Relaxed structures: Fm-3m Ag(100) on P21/c Pb2O3(10-1)

6 cells of Ag(100) on 1 of Pb2O3(10-1), with [011] along [010]; the film is strained by −2.0% and −2.0% in the plane and +2.7% along its normal. The learned potential PET-MAD placed the film on the substrate, for up to three pairs of terminations. DFT then relaxed up to 6 Å on each side of the interface, with the rest of the substrate held and the rest of the film rigid, and the same atoms of each slab alone.

The interface (Ag36O42Pb28), relaxed in r2SCAN+rVV10:
106
Lattice="5.6587 0 0 0 8.4903 0 0 0 48" pbc="T T F"
O 2.231 5.737 7.275
O 4.984 4.028 7.5
O 2.038 2.291 7.824
Pb 4.127 1.865 8.22
Pb 4.07 5.79 8.292
Pb 1.277 4.136 8.395
Pb 1.31 7.993 8.372
O 3.527 7.78 8.896
O 0.301 6.036 9.289
O 3.042 4.652 9.791
O 0.344 3.166 10.185
O 3.415 1.761 10.541
O 0.763 0.101 10.662
Pb 4.247 8.078 11.246
Pb 4.229 3.64 11.351
Pb 1.449 1.859 11.612
Pb 1.471 5.864 11.697
O 4.933 5.425 12.202
O 2.313 3.706 12.389
O 5.278 2.354 12.807
O 2.448 0.835 13.357
O 5.142 7.973 13.776
O 2.111 6.283 14.023
Pb 4.269 1.357 14.506
Pb 4.3 5.807 14.479
Pb 1.359 3.631 14.892
Pb 1.39 8.081 14.865
O 3.547 3.155 15.348
O 0.516 1.465 15.595
O 3.211 0.113 16.014
O 0.381 7.084 16.564
O 3.346 5.732 16.982
O 0.718 4.042 17.229
Pb 4.188 3.566 17.685
Pb 4.219 7.606 17.712
Pb 1.47 1.39 18.099
Pb 1.439 5.84 18.071
O 4.94 0.914 18.554
O 2.313 7.714 18.801
O 5.278 6.362 19.22
O 2.448 4.843 19.77
O 5.142 3.491 20.188
O 2.111 1.801 20.435
Pb 4.3 1.325 20.891
Pb 4.269 5.365 20.918
Pb 1.39 3.599 21.277
Pb 1.359 7.639 21.305
O 3.547 7.163 21.761
O 0.516 5.473 22.008
O 3.211 4.121 22.426
O 0.381 2.602 22.976
O 3.346 1.25 23.394
O 0.706 8.04 23.634
Pb 4.223 3.137 24.111
Pb 4.179 7.587 24.126
Pb 1.496 5.442 24.449
Pb 1.438 1.324 24.488
O 4.955 4.932 25.017
O 2.295 3.199 25.239
O 5.29 1.972 25.624
O 2.445 0.365 26.197
O 5.146 7.59 26.453
O 2.265 5.802 26.626
Pb 4.347 5.532 27.182
Pb 4.264 0.972 27.3
Pb 1.376 3.323 27.46
Pb 1.387 7.593 27.755
O 3.355 2.702 28.243
O 0.52 1.32 28.273
O 3.73 8.211 28.984
Ag 2.634 1.274 30.318
Ag 2.796 4.052 30.292
Ag 5.598 4.167 30.32
Ag 5.345 6.958 30.278
Ag 5.475 1.345 30.386
Ag 2.5 6.817 30.408
Ag 1.278 2.688 32.401
Ag 4.099 2.69 32.426
Ag 1.207 5.508 32.416
Ag 4.05 5.515 32.402
Ag 1.182 8.356 32.418
Ag 4.018 8.359 32.431
Ag 2.634 1.277 34.518
Ag 5.467 1.278 34.523
Ag 2.645 4.108 34.512
Ag 5.477 4.107 34.51
Ag 2.62 6.931 34.507
Ag 5.45 6.932 34.507
Ag 1.219 2.691 36.592
Ag 4.048 2.691 36.592
Ag 1.219 5.521 36.592
Ag 4.048 5.521 36.592
Ag 1.219 8.351 36.592
Ag 4.048 8.351 36.592
Ag 2.63 1.272 38.696
Ag 5.459 1.272 38.696
Ag 2.63 4.102 38.696
Ag 5.459 4.102 38.696
Ag 2.63 6.933 38.696
Ag 5.459 6.933 38.696
Ag 1.214 2.689 40.763
Ag 4.044 2.689 40.763
Ag 1.214 5.519 40.763
Ag 4.044 5.519 40.763
Ag 1.214 8.349 40.763
Ag 4.044 8.349 40.763

The strained slab of Fm-3m Ag(100) alone (Ag36), relaxed in r2SCAN+rVV10:
36
Lattice="5.6587 0 0 0 8.4903 0 0 0 24" pbc="T T F"
Ag 2.603 1.282 6.782
Ag 5.433 1.282 6.782
Ag 2.603 4.112 6.782
Ag 5.433 4.112 6.782
Ag 2.603 6.942 6.782
Ag 5.433 6.942 6.782
Ag 1.189 2.696 8.849
Ag 4.019 2.696 8.849
Ag 1.189 5.526 8.849
Ag 4.019 5.526 8.849
Ag 1.189 8.356 8.849
Ag 4.019 8.356 8.849
Ag 2.605 1.281 10.952
Ag 5.434 1.281 10.952
Ag 2.605 4.111 10.952
Ag 5.434 4.111 10.952
Ag 2.605 6.941 10.952
Ag 5.434 6.941 10.952
Ag 1.191 2.696 13.048
Ag 4.021 2.696 13.048
Ag 1.191 5.527 13.048
Ag 4.021 5.527 13.048
Ag 1.191 8.357 13.048
Ag 4.021 8.357 13.048
Ag 2.602 1.278 15.151
Ag 5.432 1.278 15.151
Ag 2.602 4.108 15.151
Ag 5.432 4.108 15.151
Ag 2.602 6.938 15.151
Ag 5.432 6.938 15.151
Ag 1.187 2.695 17.218
Ag 4.016 2.695 17.218
Ag 1.187 5.525 17.218
Ag 4.016 5.525 17.218
Ag 1.187 8.355 17.218
Ag 4.016 8.355 17.218
